Relaxed crystal structures

Hf3NbC2N2 (R-3m), relaxed in r2SCAN:
{"group": "R-3m", "cell": {"a": 3.216, "c": 31.45}, "sites": [["Hf", "3a", 0, 0, 0], ["Hf", "6c", 0, 0, 0.248], ["Nb", "3b", 0, 0, 0.5], ["C", "6c", 0, 0, 0.1253], ["N", "6c", 0, 0, 0.3741]]}

Hf3TaAl2C2 (P3m1), relaxed in r2SCAN:
{"group": "P3m1", "cell": {"a": 3.204, "c": 14.262}, "sites": [["Hf", "1a", 0, 0, 0], ["Hf", "1a", 0, 0, 0.329], ["Hf", "1b", "1/3", "2/3", 0.5076], ["Ta", "1b", "1/3", "2/3", 0.8251], ["Al", "1a", 0, 0, 0.6708], ["Al", "1b", "1/3", "2/3", 0.1644], ["C", "1c", "2/3", "1/3", 0.4176], ["C", "1c", "2/3", "1/3", 0.9093]]}

Hf3CSb (Cmcm), relaxed in r2SCAN:
{"group": "Cmcm", "cell": {"a": 3.523, "b": 11.48, "c": 8.876}, "sites": [["Hf", "4c", 0, 0.0463, 0.25], ["Hf", "8f", 0, 0.3751, 0.0492], ["C", "4a", 0, 0, 0], ["Sb", "4c", 0, 0.7461, 0.25]]}
